Relaxed structures: Fd-3m Si(110) on Immm Na2PtO2(001)

2 cells of Si(110) on 3 of Na2PtO2(001), with [001] along [110]; the film is strained by +2.4% and +0.0% in the plane and −0.5% along its normal. The learned potential PET-MAD placed the film on the substrate, for up to three pairs of terminations. DFT then relaxed up to 6 Å on each side of the interface, with the rest of the substrate held and the rest of the film rigid, and the same atoms of each slab alone.

The interface (H4Na24O24Pt12Si48), relaxed in r2SCAN+rVV10:
112
Lattice="3.1359 4.5388 0 -6.2719 4.5388 0 0 0 56" pbc="T T F"
Na -0.001 0.01 6.914
Na -3.137 4.548 6.914
Na -0.001 4.549 6.914
O -3.131 2.278 7.084
O 0.005 2.278 7.084
O -3.131 6.817 7.084
Pt -1.564 2.269 8.384
Pt -4.7 6.808 8.384
Pt -1.564 6.808 8.384
O -3.131 2.271 9.717
O 0.005 2.271 9.717
O -3.131 6.81 9.717
Na -3.139 4.54 10.102
Na -0.003 4.54 10.102
Na 3.133 4.54 10.102
Na -1.562 2.269 11.45
Na -4.698 6.808 11.45
Na -1.562 6.808 11.45
O -4.704 4.539 11.804
O -1.568 4.539 11.804
O 1.568 4.539 11.804
Pt 0 0 13.129
Pt -3.136 4.539 13.129
Pt 0 4.539 13.129
O -4.704 4.539 14.454
O -1.568 4.539 14.454
O 1.568 4.539 14.454
Na -1.568 2.269 14.775
Na 1.568 2.269 14.775
Na -1.568 6.808 14.775
Na 0 0 16.159
Na -3.136 4.539 16.159
Na 0 4.539 16.159
O -3.136 2.269 16.48
O 0 2.269 16.48
O -3.136 6.808 16.48
Pt -1.568 2.269 17.804
Pt 1.568 2.269 17.804
Pt -1.568 6.808 17.804
O -3.136 2.271 19.12
O 0.001 2.271 19.121
O -3.137 6.81 19.121
Na -3.144 4.542 19.441
Na -0.001 4.539 19.441
Na 3.131 4.541 19.443
Na -1.568 2.272 20.848
Na -1.569 6.812 20.848
Na 1.567 2.273 20.881
O -4.713 4.542 21.157
O -1.574 4.541 21.154
O 1.566 4.54 21.156
Pt -0.006 0.012 22.472
Pt -3.142 4.552 22.462
Pt -0.005 4.551 22.461
O 1.549 4.548 23.72
O -4.697 4.579 23.72
O -1.573 4.563 23.728
Na -1.568 2.307 24.235
Na -1.634 6.818 24.233
Na 1.535 2.292 24.465
Si -0.27 1.184 26.725
Si -2.939 7.929 26.727
Si -3.828 3.24 27.299
Si 0.618 5.873 27.298
Si 0.328 2.224 28.758
Si -0.434 4.452 28.796
Si -2.776 4.663 28.795
Si -3.543 6.889 28.757
Si -0.421 1.139 30.706
Si -3.564 3.418 30.688
Si 0.351 5.696 30.69
Si -2.792 7.972 30.706
Si 0.351 2.293 32.614
Si -0.428 4.548 32.614
Si -2.785 4.563 32.614
Si -3.564 6.818 32.614
Si -0.428 1.144 34.524
Si -3.564 3.414 34.524
Si 0.351 5.697 34.524
Si -2.785 7.967 34.524
Si 0.351 2.293 36.434
Si -0.428 4.548 36.434
Si -2.785 4.563 36.434
Si -3.564 6.818 36.434
Si -0.428 1.144 38.344
Si -3.564 3.414 38.344
Si 0.351 5.697 38.344
Si -2.785 7.967 38.344
Si 0.351 2.293 40.254
Si -0.428 4.548 40.254
Si -2.785 4.563 40.254
Si -3.564 6.818 40.254
Si -0.428 1.144 42.164
Si -3.564 3.414 42.164
Si 0.351 5.697 42.163
Si -2.785 7.967 42.163
Si 0.349 2.299 44.066
Si -0.429 4.547 44.067
Si -2.787 4.568 44.066
Si -3.565 6.817 44.067
Si -0.431 1.142 45.966
Si -3.567 3.412 45.966
Si 0.352 5.706 45.967
Si -2.784 7.976 45.967
Si 0.358 2.314 47.842
Si -0.434 4.534 47.843
Si -2.777 4.584 47.842
Si -3.57 6.804 47.843
H -0.146 1.644 49.08
H -3.282 3.914 49.08
H 0.066 5.206 49.08
H -3.07 7.476 49.08

The strained slab of Fd-3m Si(110) alone (H4Si48), relaxed in r2SCAN+rVV10:
52
Lattice="3.1359 4.5388 0 -6.2719 4.5388 0 0 0 35.84" pbc="T T F"
Si -0.329 1.212 6.802
Si -3.461 3.488 6.801
Si 0.595 5.981 7.486
Si -2.538 8.247 7.487
Si 0.326 2.261 8.829
Si -2.803 4.538 8.828
Si -0.459 4.486 8.876
Si -3.602 6.759 8.877
Si -0.423 1.145 10.766
Si -3.559 3.414 10.762
Si 0.355 5.698 10.774
Si -2.784 7.97 10.774
Si 0.347 2.286 12.686
Si -0.431 4.542 12.686
Si -2.789 4.556 12.686
Si -3.567 6.811 12.686
Si -0.431 1.137 14.596
Si -3.567 3.407 14.596
Si 0.347 5.691 14.595
Si -2.789 7.96 14.595
Si 0.347 2.286 16.505
Si -0.431 4.542 16.505
Si -2.789 4.556 16.505
Si -3.567 6.811 16.505
Si -0.431 1.137 18.415
Si -3.567 3.407 18.415
Si 0.347 5.691 18.415
Si -2.789 7.96 18.415
Si 0.347 2.286 20.325
Si -0.431 4.542 20.325
Si -2.789 4.556 20.325
Si -3.567 6.811 20.325
Si -0.431 1.137 22.235
Si -3.567 3.407 22.235
Si 0.347 5.691 22.235
Si -2.789 7.96 22.235
Si 0.345 2.292 24.137
Si -0.433 4.541 24.138
Si -2.791 4.561 24.137
Si -3.569 6.81 24.138
Si -0.434 1.135 26.037
Si -3.57 3.405 26.037
Si 0.348 5.699 26.038
Si -2.788 7.969 26.038
Si 0.355 2.308 27.914
Si -0.438 4.527 27.914
Si -2.781 4.577 27.914
Si -3.574 6.797 27.914
H -0.149 1.637 29.151
H -3.285 3.907 29.151
H 0.063 5.199 29.151
H -3.073 7.469 29.151
